Relaxed structures: GaAs0.25Sb0.75/AlAs on In0.3Ga0.7As(001)

Each layer is strained to the substrate's lattice, and an alloy is one quasirandom cell.

Bulk GaAs0.25Sb0.75, strained in its (001) plane (4 As, 16 Ga and 12 Sb atoms), relaxed in r2SCAN+rVV10:
32
Lattice="8.177 0 0 0 8.177 0 0 0 12.3596" pbc="T T T"
Ga 0 3.992 0.689
Ga 4.087 3.978 0.711
Ga 0.083 0.092 0.783
Ga 3.998 0.104 0.802
As 2.025 0.065 2.289
Sb 6.143 0.051 2.302
Sb 6.148 4.034 2.293
Sb 2.029 4.053 2.288
Ga 2.04 6.239 3.722
Ga 6.13 6.131 3.815
Ga 1.962 1.968 3.853
Ga 6.231 2.043 3.952
As 0.029 2.028 5.379
Sb 4.073 2.031 5.387
Sb 0.02 6.146 5.375
Sb 4.063 6.149 5.38
Ga 0.002 0.105 6.886
Ga 0.018 3.98 6.868
Ga 4.09 0.014 6.982
Ga 4.074 4.076 6.961
Sb 2.022 0.053 8.523
Sb 6.157 0.053 8.521
Sb 2.023 4.028 8.526
Sb 6.155 4.032 8.523
Ga 2.027 6.13 10.012
Ga 6.148 6.144 10.034
Ga 2.043 2.039 10.21
Ga 6.131 2.024 10.228
As 0.014 2.02 11.62
As 4.072 2.02 11.621
Sb 4.072 6.149 11.607
Sb 0.014 6.151 11.614

Bulk AlAs, strained in its (001) plane (AlAs), relaxed in r2SCAN+rVV10:
{"group": "I-4m2", "cell": {"a": 4.088, "c": 5.549}, "sites": [["Al", "2a", 0, 0, 0], ["As", "2d", 0, 0.5, 0.75]]}

A superlattice of the two layers (24 Al, 30 As, 24 Ga and 18 Sb atoms), relaxed in r2SCAN:
96
Lattice="8.177 0 0 0 8.177 0 0 0 35.209" pbc="T T T"
Ga 0.003 4.095 0.694
Ga 4.083 4.064 0.736
Ga 4.004 0.023 0.824
Ga 0.078 8.174 0.788
As 2.021 0.023 2.297
Sb 6.149 0.012 2.322
Sb 2.023 4.085 2.305
Sb 6.153 4.07 2.305
Ga 1.961 1.962 3.829
Ga 2.038 6.239 3.772
Ga 6.237 2.043 3.929
Ga 6.131 6.126 3.871
As 0.032 2.025 5.373
Sb 4.076 2.029 5.372
Sb 0.021 6.144 5.418
Sb 4.061 6.149 5.42
Ga 0.003 0.114 6.904
Ga 0.023 3.966 6.885
Ga 4.09 0.028 6.996
Ga 4.073 4.06 6.972
Sb 2.025 0.058 8.54
Sb 6.156 0.061 8.537
Sb 2.026 4.022 8.544
Sb 6.155 4.027 8.535
Ga 2.03 6.13 10.028
Ga 6.148 6.144 10.044
Ga 2.044 2.038 10.232
Ga 6.131 2.027 10.246
As 0.013 2.02 11.635
As 4.073 2.022 11.638
Sb 4.076 6.148 11.629
Sb 0.013 6.152 11.629
Ga 4.088 3.974 13.095
Ga 8.175 3.989 13.064
Ga 0.077 0.095 13.159
Ga 4 0.11 13.179
As 2.022 0.078 14.661
Sb 6.143 0.062 14.683
Sb 2.026 4.048 14.663
Sb 6.15 4.024 14.676
Ga 2.039 6.246 16.072
Ga 1.958 1.971 16.247
Ga 6.13 6.132 16.175
Ga 6.236 2.042 16.355
Sb 0.025 6.15 17.72
Sb 4.057 6.153 17.725
As 0.034 2.025 17.799
Sb 4.068 2.027 17.785
Al 0.004 0.078 19.29
Al 0.027 4.007 19.255
Al 4.061 4.101 19.354
Al 4.088 8.167 19.393
As 2.019 0.008 20.731
As 6.161 0.01 20.722
As 2.018 4.079 20.726
As 6.157 4.081 20.675
Al 2.04 2.045 22.121
Al 6.136 2.056 22.102
Al 2.019 6.132 22.103
Al 6.158 6.124 22.084
As 4.093 2.047 23.489
As 8.172 2.048 23.5
As 4.093 6.13 23.458
As 8.173 6.13 23.505
Al 8.174 0.002 24.882
Al 4.089 4.095 24.868
Al 8.176 4.087 24.886
Al 4.091 8.171 24.864
As 2.048 4.09 26.261
As 6.128 4.09 26.261
As 2.048 8.175 26.261
As 6.128 8.175 26.262
Al 2.046 2.046 27.649
Al 6.13 2.045 27.646
Al 6.131 6.131 27.647
Al 2.045 6.13 27.65
As 4.091 2.048 29.035
As 8.174 2.048 29.035
As 4.091 6.129 29.033
As 8.173 6.128 29.032
Al 4.089 -0.001 30.41
Al 4.096 4.089 30.427
Al 8.168 4.091 30.431
Al 8.175 8.174 30.414
As 2.047 4.091 31.8
As 6.129 4.092 31.841
As 2.047 8.173 31.79
As 6.129 8.174 31.797
Al 2.043 2.04 33.167
Al 6.131 2.021 33.202
Al 2.055 6.136 33.183
Al 6.122 6.157 33.217
As 0.016 2.023 34.56
As 4.069 2.021 34.565
As 0.017 6.157 34.556
As 4.071 6.153 34.607
